Relaxed structures from a DFT study of an O vacancy in a stack of amorphous HfO2 between TiN(111) electrodes with 5.2 more O per nm²

They can include metastable forms and reference structures, such as a clean host or a free molecule. Learned potentials proposed many of the starting structures, and made any amorphous part.

A periodic cell (Hf53N45O117Ti60, net moment 1 μB), relaxed in r2SCAN:
275
Lattice="10.79 0 0 0.415 10.782 0 -0.3295 0.1799 26.0816" pbc="T T T"
Ti 7.983 1.79 0.037
Ti 8.855 4.66 -0.002
Ti 6.655 6.807 0.043
Ti 4.688 8.981 0.046
Ti 7.543 9.758 0.037
Ti 5.852 3.955 0.062
N 8.408 0.118 1.128
N 0.486 0.834 1.117
N 3.364 1.544 1.097
N 6.284 2.257 1.114
N 9.2 3.004 1.14
N 1.305 3.723 1.073
N 4.178 4.452 1.079
N 7.141 5.131 1.117
N 10.031 5.877 1.125
N 2.159 6.601 1.081
N 7.944 8.029 1.109
N 10.856 8.731 1.079
N 2.976 9.5 1.077
N 5.9 10.202 1.15
N 5.038 7.312 1.16
Ti 6.705 0.61 2.321
Ti 9.619 1.313 2.293
Ti 1.715 2.033 2.295
Ti 4.627 2.755 2.295
Ti 7.524 3.472 2.321
Ti 10.441 4.207 2.305
Ti 2.557 4.922 2.275
Ti 5.439 5.629 2.301
Ti 8.367 6.344 2.308
Ti 0.479 7.076 2.269
Ti 3.389 7.783 2.292
Ti 6.298 8.502 2.325
Ti 9.209 9.224 2.308
Ti 1.314 9.955 2.291
Ti 4.216 10.678 2.293
N 2.957 3.236 3.548
N 1.723 8.273 3.538
N 2.137 0.37 3.552
N 5.035 1.083 3.572
N 7.951 1.802 3.574
N 0.062 2.525 3.561
N 5.867 3.951 3.567
N 8.782 4.666 3.571
N 0.888 5.393 3.552
N 3.792 6.115 3.551
N 6.707 6.823 3.568
N 9.609 7.542 3.553
N 4.626 9.003 3.56
N 7.537 9.701 3.572
N 10.443 10.427 3.557
Ti 8.356 0.129 4.825
Ti 0.471 0.846 4.823
Ti 6.272 2.271 4.834
Ti 9.19 2.985 4.847
Ti 1.303 3.709 4.838
Ti 4.2 4.426 4.795
Ti 7.13 5.165 4.835
Ti 10.011 5.861 4.834
Ti 2.128 6.59 4.793
Ti 5.04 7.322 4.824
Ti 7.947 8.019 4.836
Ti 10.859 8.751 4.813
Ti 2.967 9.474 4.819
Ti 5.869 10.194 4.844
Ti 3.369 1.562 4.85
N 6.697 0.593 5.997
N 9.595 1.329 6.04
N 1.715 2.06 6.039
N 4.607 2.747 6.029
N 7.522 3.486 6.028
N 2.529 4.904 5.964
N 5.469 5.652 5.994
N 8.345 6.323 6.018
N 0.458 7.074 6.004
N 3.395 7.815 5.976
N 9.197 9.23 5.976
N 1.287 9.922 6.01
N 4.22 10.673 6.048
N 10.433 4.199 6.063
N 6.288 8.498 6.055
Ti 3.759 6.098 7.018
Ti 2.103 0.349 7.094
Ti 7.871 1.81 7.144
Ti 5.824 3.97 7.135
Ti 9.545 7.545 7.061
Ti 1.776 8.213 7.114
Ti 7.558 9.714 7.13
Ti 10.399 10.428 7.113
Ti 5.108 1.073 7.179
Ti 0.068 2.522 7.17
Ti 2.968 3.305 7.17
Ti 8.758 4.684 7.217
Ti 0.924 5.43 7.157
Ti 6.728 6.803 7.217
Ti 4.619 9.002 7.193
O 2.845 9.476 8.346
O 3.368 1.536 8.36
O 6.278 2.427 8.402
O 9.102 2.874 8.402
O 1.314 3.805 8.418
O 4.171 4.553 8.393
O 10.02 5.958 8.411
O 4.997 7.272 8.357
O 10.874 8.762 8.446
O 6.009 10.085 8.426
O 0.374 0.743 8.506
O 7.083 5.034 8.462
O 2.269 6.512 8.488
O 8.034 8.113 8.53
O 8.354 0.087 8.586
Hf 3.977 6.262 9.754
Hf 1.431 9.962 9.805
Hf 9.328 1.437 9.883
Hf 10.075 7.436 9.857
Hf 6.736 3.751 10.085
Hf 7.172 9.403 10.113
Hf 3.631 1.259 10.249
Hf 1.07 4.334 10.379
O 10.574 2.869 10.484
O 7.615 2.023 10.767
O 5.338 5.144 10.841
O 3.123 10.352 10.808
O 5.044 2.562 10.886
O 0.814 8.44 10.891
O 5.599 10.785 10.914
O 0.232 6.084 10.997
O 5.991 8.145 11.048
O -0.094 0.406 11.125
O 2.37 2.663 11.091
O 3.389 7.639 11.094
O 8.778 8.267 11.066
O 8.06 5.039 11.304
O 2.704 5.255 11.324
O 7.895 10.378 11.891
Hf 4.521 9.184 12.015
Hf 1.726 7.07 12.18
Hf 6.264 1.287 12.254
Hf 0.588 2.08 12.34
Hf 4.017 3.793 12.276
Hf 6.488 5.905 12.442
O 0.376 4.117 12.512
O 9.344 2.331 12.757
O 2.06 0.763 12.993
Hf 9.161 4.401 12.987
Hf 8.875 8.955 13.024
O 2.666 8.803 13.123
O 7.713 7.316 13.42
O 10.814 8.085 13.412
O 5.376 10.452 13.446
O 4.966 5.048 13.513
O 4.696 2.221 13.569
O 5.063 7.725 13.649
O 2.627 3.562 13.82
O 9.908 10.513 13.838
Hf 1.144 10.035 13.924
O 2.086 6.437 14.175
O 7.025 1.416 14.256
O 0.417 1.628 14.514
Hf 6.307 3.633 14.499
Hf 2.764 1.64 14.687
Hf 9.184 1.554 14.65
O 8.465 3.507 14.719
O 9.743 5.637 14.687
O 7.758 9.46 14.905
Hf 3.4 8.235 14.999
Hf 6.596 7.662 15.097
Hf 5.669 0.174 15.239
O 2.733 10.335 15.31
Hf 0.379 7.001 15.373
Hf 2.92 4.774 15.494
O 6.798 5.689 15.525
O 4.739 3.952 15.836
O 5.233 9.094 15.843
O 3.903 6.565 16.078
O 4.215 1.241 16.159
O 2.132 2.883 16.233
O 10.239 8.559 16.248
Hf 8.626 4.786 16.366
O 8.726 1.107 16.638
O 7.091 3.322 16.738
O 1.393 5.632 16.651
Hf 1.406 9.522 16.815
Hf 8.803 9.788 16.912
O 7.329 8.159 17.069
O 10.068 3.447 17.192
O 6.882 10.798 17.258
O 9.817 6.156 17.412
Hf 5.542 4.822 17.574
O 3.41 8.937 17.629
Hf 3.331 2.371 17.786
O 3.383 4.597 17.768
O 1.884 0.664 17.883
O 7.455 5.434 17.946
Hf 2.884 6.894 17.929
O 10.607 10.412 17.922
Hf -0.09 1.606 18.033
Hf 5.494 9.058 17.977
Hf 7.258 1.87 18.197
O 5.293 2.793 18.283
O 5.094 6.964 18.276
Hf 0.376 4.818 18.369
Hf 8.34 7.104 18.627
O 8.715 9.217 18.885
O 1.27 8.702 18.975
O 1.079 2.948 19.128
O 4.663 10.579 19.096
O 9.13 1.722 19.309
O 1.647 6.021 19.396
Hf 2.763 10.003 19.496
O 7.281 3.375 19.78
O 5.166 4.954 19.804
O 6.35 1.077 19.873
O 3.43 2.38 19.894
O 9.859 4.684 19.921
O 6.161 8.718 19.908
Hf 10.408 9.501 19.931
O 0.685 0.392 20.097
O 3.479 7.937 20.105
O 7.571 6.541 20.34
Hf 5.368 2.992 20.422
Hf 5.374 6.826 20.518
Hf 8.904 3.137 20.887
Hf 5.68 10.541 20.928
Hf 1.772 1.984 20.96
Hf 9.522 6.364 21.199
Hf 1.991 6.907 21.198
O 0.113 7.897 21.199
O 3.274 10.814 21.434
O -0.019 2.647 21.882
O 3.688 6.082 21.938
O 4.987 1.544 21.986
O 10.149 10.27 22
O 8.583 4.723 22.231
O 0.672 5.582 22.157
O 7.38 10.202 22.207
O 7.781 2.105 22.372
O 2.519 3.343 22.373
O 5.614 4.044 22.395
O 6.25 6.809 22.442
O 5.108 9.116 22.426
O 1.918 8.492 22.55
O 8.902 7.686 22.637
Hf 8.479 0.421 23.214
Hf 7.072 8.485 23.203
Hf 10.742 8.622 23.246
Hf 3.794 4.682 23.345
Hf 3.418 9.564 23.295
Hf 0.691 3.901 23.358
Hf 7.101 5.264 23.414
Hf 5.949 2.262 23.536
O 8.887 9.473 24.515
O 2.19 5.025 24.608
O 0.92 9.994 24.64
O 6.552 0.722 24.701
O 1.302 2.361 24.748
O 4.345 2.976 24.677
O 7.133 3.636 24.743
O 5.141 5.647 24.686
O 9.272 1.445 24.805
O 10.115 4.362 24.792
O 7.904 6.527 24.788
O 0.139 7.298 24.781
O 3.213 8.1 24.795
O 3.876 10.84 24.784
O 6.061 8.684 24.918
Ti 1.756 0.601 25.976
Ti 2.629 3.364 26.049
Ti 0.545 5.63 26.032
Ti 3.502 6.381 26.026
Ti 1.433 8.465 26.042
Ti 4.685 1.235 26.061
Ti 10.506 2.658 26.053
Ti 9.267 7.676 26.054
Ti 10.184 10.603 26.054

A periodic cell (Hf53N45O117Ti60), relaxed in r2SCAN:
275
Lattice="10.79 0 0 0.415 10.782 0 -0.3295 0.1799 26.0816" pbc="T T T"
Ti 8.036 1.77 0.023
Ti 6.713 6.78 0.035
Ti 4.738 8.955 0.033
Ti 7.607 9.724 0.019
Ti 5.906 3.933 0.056
N 8.461 0.091 1.109
N 0.54 0.803 1.093
N 3.421 1.513 1.083
N 6.338 2.225 1.098
N 9.252 2.975 1.125
N 1.355 3.696 1.06
N 4.234 4.422 1.07
N 7.195 5.106 1.111
N 10.083 5.849 1.101
N 2.209 6.577 1.068
N 5.097 7.284 1.147
N 7.997 8.002 1.099
N 10.908 8.708 1.062
N 3.03 9.468 1.062
N 5.961 10.168 1.134
Ti 0.539 7.049 2.249
Ti 6.765 0.577 2.307
Ti 9.676 1.28 2.274
Ti 1.778 1.997 2.266
Ti 4.687 2.72 2.281
Ti 7.582 3.441 2.306
Ti 10.497 4.175 2.277
Ti 2.613 4.895 2.252
Ti 5.502 5.601 2.293
Ti 8.421 6.319 2.294
Ti 3.448 7.753 2.275
Ti 6.359 8.475 2.316
Ti 9.264 9.194 2.297
Ti 1.377 9.923 2.272
Ti 4.277 10.644 2.28
N 2.208 0.33 3.534
N 0.126 2.482 3.531
N 3.032 3.195 3.523
N 0.949 5.364 3.527
N 3.861 6.084 3.54
N 9.668 7.518 3.541
N 1.789 8.248 3.523
N 10.508 10.39 3.543
N 5.113 1.042 3.565
N 8.016 1.763 3.561
N 5.94 3.913 3.558
N 8.841 4.636 3.558
N 6.77 6.795 3.568
N 4.698 8.97 3.556
N 7.605 9.665 3.572
Ti 8.433 0.095 4.82
Ti 0.547 0.799 4.793
Ti 3.454 1.508 4.824
Ti 6.352 2.23 4.837
Ti 9.258 2.948 4.819
Ti 1.385 3.663 4.778
Ti 4.285 4.389 4.773
Ti 7.198 5.135 4.829
Ti 10.068 5.841 4.793
Ti 2.198 6.565 4.766
Ti 5.112 7.29 4.827
Ti 8.013 7.978 4.845
Ti 10.927 8.713 4.803
Ti 3.051 9.433 4.814
Ti 5.955 10.154 4.848
N 2.619 4.851 5.905
N 6.79 0.559 6.01
N 9.659 1.295 5.989
N 1.805 2.014 5.975
N 4.702 2.702 6.009
N 7.602 3.446 6.023
N 10.503 4.151 6.005
N 5.534 5.608 5.99
N 8.414 6.292 6.018
N 0.533 7.057 5.951
N 3.467 7.768 5.968
N 9.279 9.187 6
N 1.369 9.887 6.01
N 4.31 10.629 6.046
N 6.371 8.46 6.081
Ti 0.999 5.39 7.01
Ti 3.825 6.038 7.008
Ti 2.198 0.341 7.086
Ti 0.157 2.431 7.099
Ti 3.064 3.235 7.113
Ti 5.911 3.924 7.145
Ti 9.662 7.479 7.056
Ti 1.843 8.19 7.086
Ti 7.645 9.698 7.145
Ti 10.475 10.443 7.114
Ti 5.192 1.039 7.184
Ti 7.986 1.764 7.168
Ti 8.818 4.641 7.189
Ti 6.776 6.73 7.221
Ti 4.684 8.943 7.194
O 1.395 3.664 8.223
O 3.446 1.505 8.359
O 6.406 2.385 8.424
O 9.272 2.908 8.407
O 4.227 4.481 8.361
O 4.991 7.187 8.402
O 2.986 9.444 8.417
O 6.109 10.023 8.447
O 0.508 0.789 8.529
O 7.152 4.985 8.506
O 10.202 5.871 8.5
O 10.961 8.724 8.453
O 8.546 0.181 8.62
O 2.205 6.283 8.578
O 8.154 8.079 8.617
Hf 1.45 9.898 9.674
Hf 0.862 4.776 9.782
Hf 3.949 6.138 9.759
Hf 9.529 1.544 9.916
Hf 9.962 7.566 9.858
Hf 6.776 3.703 10.132
Hf 3.658 1.081 10.247
Hf 7.105 9.26 10.176
O 0.015 3.166 10.615
O 5.144 2.379 10.817
O 7.824 2.049 10.894
O 5.227 4.978 10.869
O 5.546 10.581 10.894
O 10.82 6.199 10.981
O 5.914 7.943 11.039
O 10.655 0.274 11.074
O 0.764 8.562 11.074
O 2.94 10.319 11.074
O 2.367 4.953 11.238
O 3.257 7.374 11.18
O 8.698 8.221 11.178
O 2.633 2.374 11.329
O 7.949 5.054 11.386
O 7.822 10.3 11.919
Hf 4.432 8.985 12.028
Hf 6.283 1.215 12.206
Hf 4.112 3.576 12.264
Hf 1.502 6.831 12.295
Hf 0.977 3.046 12.466
Hf 6.294 5.895 12.485
Hf 1.045 10.11 12.804
O 9.822 2.634 13.021
O 0.301 4.899 13.005
Hf 9.034 4.594 13.124
O 2.568 8.722 13.089
Hf 8.792 8.93 13.13
O 1.311 1.148 13.29
O 7.573 7.303 13.422
O 10.723 8.004 13.445
O 5.232 10.38 13.359
O 4.787 4.987 13.529
O 4.83 2.169 13.581
O 4.953 7.653 13.621
O 10.025 10.564 13.689
O 2.464 3.396 13.958
O 7.051 1.355 14.177
O 1.992 6.489 14.293
Hf 9.122 1.564 14.621
Hf 6.219 3.64 14.554
O 8.352 3.527 14.759
O 9.377 5.818 14.82
O 7.684 9.476 14.862
Hf 3.244 8.261 15.006
Hf 5.413 0.293 15.11
Hf 6.465 7.672 15.103
O 2.13 10.116 15.11
Hf 2.082 1.508 15.185
Hf 0.172 6.927 15.416
O 6.633 5.721 15.547
Hf 2.893 4.779 15.612
O 0.056 1.448 15.707
O 5.092 9.156 15.735
O 4.675 3.969 15.88
O 3.856 1.065 16.064
O 3.82 6.665 16.058
O 10.163 8.691 16.078
O 2.094 3.013 16.548
Hf 8.461 4.853 16.452
O 8.45 1.141 16.584
O 1.27 5.682 16.657
O 6.96 3.382 16.781
Hf 1.163 9.566 16.848
Hf 8.602 9.853 16.859
O 7.186 8.22 17.036
O 9.905 3.577 17.212
O 6.673 10.832 17.163
O 9.742 6.257 17.408
O 3.288 9.017 17.513
O 1.623 0.559 17.636
Hf 5.419 4.812 17.66
Hf 10.527 1.686 17.808
O 3.356 4.941 17.796
O 10.392 10.478 17.846
Hf 5.35 9.193 17.891
O 7.327 5.537 17.979
Hf 2.861 6.961 18.001
Hf 7.111 1.897 18.191
Hf 3.12 2.004 18.214
O 5.131 2.793 18.331
Hf 0.387 4.781 18.346
O 5.002 7.073 18.294
Hf 8.242 7.2 18.615
O 1.134 8.706 18.767
O 8.571 9.28 18.841
O 4.517 10.837 18.935
O 1.024 2.845 19.025
O 9.021 1.772 19.21
O 1.547 6.05 19.417
Hf 2.635 10.103 19.459
O 7.224 3.429 19.731
O 5.155 5.047 19.849
O 5.969 8.867 19.835
O 6.27 1.099 19.886
O 9.831 4.722 19.875
Hf 10.311 9.496 19.883
O 0.54 0.248 20.149
O 3.38 2.756 20.098
O 3.335 7.946 20.054
O 7.496 6.698 20.345
Hf 5.342 3.062 20.467
Hf 5.305 6.921 20.525
Hf 8.877 3.14 20.808
Hf 1.757 1.859 20.917
Hf 5.563 10.596 20.919
O 0.103 7.919 21.149
Hf 9.482 6.395 21.151
Hf 1.942 6.868 21.231
O 3.286 10.796 21.438
O -0.09 2.629 21.84
O 4.942 1.581 22.011
O 3.672 6.116 21.961
O 10.061 10.234 21.999
O 8.534 4.744 22.156
O 0.606 5.577 22.169
O 7.289 10.235 22.199
O 7.759 2.117 22.33
O 2.497 3.367 22.441
O 5.611 4.057 22.424
O 5.065 9.053 22.374
O 6.23 6.8 22.451
O 8.887 7.679 22.63
O 1.891 8.461 22.568
Hf 8.437 0.438 23.199
Hf 7.05 8.491 23.157
Hf 10.72 8.627 23.231
Hf 0.676 3.837 23.284
Hf 3.774 4.678 23.339
Hf 3.402 9.522 23.296
Hf 7.106 5.267 23.402
Hf 5.949 2.264 23.533
O 8.911 9.467 24.508
O 2.223 5.031 24.643
O 0.968 9.974 24.624
O 6.595 0.723 24.691
O 1.333 2.333 24.745
O 4.37 2.968 24.694
O 7.171 3.624 24.73
O 5.172 5.63 24.708
O 9.31 1.424 24.78
O 10.166 4.334 24.794
O 7.955 6.482 24.794
O 0.162 7.291 24.768
O 3.255 8.061 24.79
O 3.928 10.804 24.766
O 6.105 8.662 24.9
Ti 1.814 0.573 25.958
Ti -0.235 2.634 26.037
Ti 2.668 3.337 26.034
Ti 0.603 5.605 26.012
Ti 3.546 6.352 26.023
Ti 9.31 7.651 26.04
Ti 1.478 8.432 26.023
Ti 10.229 10.578 26.029
Ti 4.729 1.2 26.052
Ti 8.563 4.812 26.068

A periodic cell (Hf53N45O117Ti60, net moment 1.7 μB), relaxed in HSE06:
275
Lattice="10.79 0 0 0.415 10.782 0 -0.3295 0.1799 26.0816" pbc="T T T"
Ti 10.854 2.44 0.037
Ti 8.912 4.713 0.026
Ti 9.568 7.359 0
Ti 7.998 1.748 0.091
Ti 5.833 3.89 0.112
Ti 6.594 6.776 0.061
Ti 4.736 8.926 0.096
Ti 7.551 9.767 0.061
N 8.433 0.094 1.145
N 3.384 1.51 1.134
N 6.307 2.212 1.13
N 9.209 3.013 1.139
N 1.298 3.716 1.102
N 4.183 4.435 1.105
N 7.162 5.101 1.129
N 2.174 6.557 1.086
N 7.969 7.997 1.131
N 10.842 8.718 1.093
N 2.976 9.464 1.101
N 0.511 0.809 1.179
N 10.06 5.841 1.22
N 5.051 7.305 1.24
N 5.903 10.174 1.198
Ti 9.648 1.286 2.269
Ti 1.75 2.03 2.286
Ti 4.722 2.736 2.334
Ti 7.541 3.403 2.322
Ti 10.428 4.196 2.342
Ti 2.587 4.875 2.293
Ti 5.439 5.627 2.296
Ti 8.426 6.314 2.319
Ti 0.489 7.073 2.252
Ti 3.411 7.752 2.299
Ti 6.32 8.465 2.336
Ti 9.24 9.251 2.348
Ti 4.231 10.616 2.31
Ti 6.674 0.612 2.355
Ti 1.353 9.993 2.386
N 2.977 3.211 3.542
N 1.745 8.263 3.534
N 2.16 0.353 3.58
N 5.059 1.06 3.6
N 7.973 1.779 3.587
N 0.083 2.494 3.561
N 5.894 3.93 3.581
N 8.795 4.641 3.588
N 0.903 5.369 3.56
N 3.809 6.097 3.568
N 6.729 6.803 3.576
N 9.622 7.526 3.565
N 4.652 8.986 3.574
N 7.562 9.677 3.575
N 10.467 10.397 3.565
Ti 8.417 0.12 4.789
Ti 0.444 0.795 4.801
Ti 3.392 1.529 4.816
Ti 4.189 4.387 4.787
Ti 7.159 5.185 4.8
Ti 10.03 5.844 4.829
Ti 2.135 6.587 4.786
Ti 5.018 7.323 4.828
Ti 7.965 7.967 4.85
Ti 10.89 8.7 4.847
Ti 3.027 9.45 4.849
Ti 5.942 10.201 4.845
Ti 6.279 2.272 4.898
Ti 9.222 2.939 4.866
Ti 1.332 3.684 4.856
N 2.553 4.883 5.935
N 6.758 0.592 5.998
N 9.628 1.308 6.031
N 1.76 2.041 6.008
N 4.628 2.709 5.987
N 7.57 3.46 6.033
N 10.457 4.178 6.034
N 5.504 5.622 5.988
N 8.385 6.288 5.957
N 0.478 7.056 5.985
N 3.405 7.777 5.962
N 6.333 8.499 6.042
N 9.221 9.22 5.969
N 1.291 9.897 6.014
N 4.26 10.64 6.042
Ti 3.775 6.063 6.989
Ti 9.561 7.502 7.018
Ti 2.108 0.339 7.105
Ti 0.103 2.475 7.148
Ti 3.091 3.302 7.124
Ti 5.833 3.92 7.11
Ti 0.945 5.428 7.074
Ti 1.808 8.2 7.083
Ti 7.623 9.742 7.135
Ti 5.109 1.04 7.167
Ti 7.956 1.734 7.171
Ti 8.769 4.707 7.205
Ti 6.813 6.781 7.194
Ti 4.633 8.952 7.177
Ti 10.368 10.454 7.175
O 1.351 3.743 8.287
O 5.011 7.266 8.299
O 3.373 1.538 8.362
O 6.306 2.422 8.384
O 4.189 4.548 8.377
O 7.099 5.025 8.438
O 10.035 5.944 8.379
O 2.857 9.455 8.38
O 6.082 10.044 8.402
O 9.175 2.829 8.458
O 2.278 6.385 8.519
O 10.919 8.718 8.452
O 8.121 8.103 8.557
O 0.366 0.717 8.666
O 8.835 10.835 8.819
Hf 3.993 6.36 9.737
Hf 9.974 7.463 9.811
Hf 1.466 9.913 9.803
Hf 9.483 1.518 10.007
Hf 6.759 3.731 10.03
Hf 1.223 4.452 10.122
Hf 7.211 9.433 10.091
Hf 3.624 1.319 10.247
O 10.718 3.064 10.593
O 7.671 2.033 10.77
O 5.326 5.154 10.765
O 0.304 6.124 10.805
O 5.605 10.813 10.838
O 5.07 2.589 10.857
O 5.917 8.138 10.949
O 3.093 10.46 10.867
O 3.22 7.767 10.955
O 0.605 8.574 11.014
O 2.442 2.833 11.081
O 8.655 8.136 11.14
O 8.089 5.064 11.226
O 2.722 5.351 11.308
O 0.137 0.516 11.408
Hf 4.497 9.192 11.93
O 7.879 10.344 11.916
Hf 1.58 7.083 12.145
Hf 6.266 1.297 12.187
Hf 4.085 3.921 12.191
Hf 6.554 5.953 12.291
Hf 0.762 2.586 12.527
O 9.441 2.447 12.692
O 0.31 4.501 12.78
Hf 9.046 4.439 12.996
O 2.541 8.887 13.004
O 2.25 1.052 13.116
Hf 8.812 8.863 13.074
Hf 1.219 10.436 13.318
O 5.339 10.547 13.346
O 5.047 5.181 13.437
O 10.653 7.78 13.406
O 4.749 2.389 13.51
O 7.494 7.338 13.515
O 4.883 7.893 13.544
O 2.612 3.732 13.792
O 9.999 10.415 13.78
O 7 1.402 14.158
O 2.063 6.58 14.206
O 0.346 1.613 14.418
Hf 6.293 3.694 14.437
Hf 9.114 1.502 14.518
O 8.411 3.45 14.715
Hf 3.038 1.967 14.777
O 9.454 5.648 14.773
Hf 3.297 8.248 14.886
O 7.73 9.478 14.899
Hf 6.114 10.842 15.132
Hf 6.284 7.449 15.169
O 2.008 9.899 15.182
Hf 0.187 6.81 15.31
Hf 2.956 4.955 15.543
O 6.687 5.524 15.619
O 4.66 3.863 15.734
O 4.211 6.68 15.794
O 5.131 9.108 15.799
O 4.19 0.98 16.083
O 10.266 8.544 16.124
O 2.32 2.873 16.4
Hf 8.542 4.68 16.426
O 1.139 5.322 16.403
O 8.794 1.01 16.494
O 7.015 3.211 16.751
Hf 8.708 9.719 16.849
O 7.243 8.096 16.984
Hf 1.238 9.392 16.986
O 9.956 3.374 17.242
O 6.874 10.767 17.253
O 9.766 6.106 17.407
Hf 5.491 4.687 17.558
O 3.438 5.091 17.602
O 1.579 0.469 17.66
O 3.348 9.012 17.651
O 10.433 10.316 17.916
O 7.38 5.368 17.967
Hf 5.428 9.182 17.964
Hf 10.529 1.534 18.05
Hf 3.149 1.876 18.135
Hf 3.007 6.998 18.159
Hf 7.118 1.831 18.257
O 5.151 2.76 18.299
Hf 0.38 4.746 18.299
O 5.107 7.107 18.294
Hf 8.266 7.055 18.588
O 8.592 9.129 18.831
O 1.064 2.827 19.004
O 1.2 8.654 18.954
O 4.534 10.822 18.965
O 8.984 1.664 19.309
O 1.611 5.977 19.368
Hf 2.641 10.133 19.533
O 7.222 3.368 19.766
O 5.134 5.016 19.765
O 6.226 1.091 19.921
O 9.84 4.663 19.887
O 5.938 8.861 19.935
Hf 10.29 9.406 19.935
O 3.383 2.724 20.014
O 0.474 0.327 20.075
O 3.403 7.833 20.108
O 7.476 6.618 20.324
Hf 5.314 3.06 20.468
Hf 5.351 6.85 20.54
Hf 1.754 1.908 20.9
Hf 8.862 3.137 20.886
Hf 5.539 10.596 21.011
Hf 9.459 6.344 21.184
Hf 1.935 6.796 21.247
O 0.077 7.849 21.203
O 3.211 10.817 21.474
O -0.093 2.62 21.875
O 4.921 1.608 22.033
O 3.652 6.03 21.971
O 10.065 10.188 22.01
O 8.481 4.725 22.186
O 0.584 5.531 22.181
O 7.29 10.241 22.227
O 7.763 2.095 22.383
O 2.477 3.341 22.447
O 5.603 4.061 22.431
O 6.204 6.836 22.471
O 5.022 9.166 22.515
O 8.844 7.649 22.641
O 1.891 8.379 22.571
Hf 8.457 0.413 23.24
Hf 7.025 8.518 23.213
Hf 10.703 8.579 23.255
Hf 0.672 3.811 23.365
Hf 3.748 4.638 23.396
Hf 3.296 9.545 23.396
Hf 7.057 5.285 23.456
Hf 5.959 2.269 23.563
O 8.901 9.46 24.502
O 1.014 9.956 24.555
O 6.582 0.726 24.701
O 4.357 2.959 24.694
O 2.175 4.997 24.657
O 5.143 5.636 24.738
O 9.285 1.404 24.835
O 1.306 2.329 24.811
O 7.121 3.642 24.759
O 10.127 4.331 24.83
O 7.918 6.491 24.837
O 0.126 7.295 24.83
O 3.223 8.072 24.842
O 3.897 10.805 24.859
O 6.088 8.658 24.959
Ti 1.7 0.527 25.987
Ti 10.285 10.563 26.044
Ti 4.708 1.202 26.074
Ti 2.663 3.35 26.076
Ti 0.482 5.612 26.079
Ti 3.56 6.417 26.052
Ti 1.429 8.462 26.076
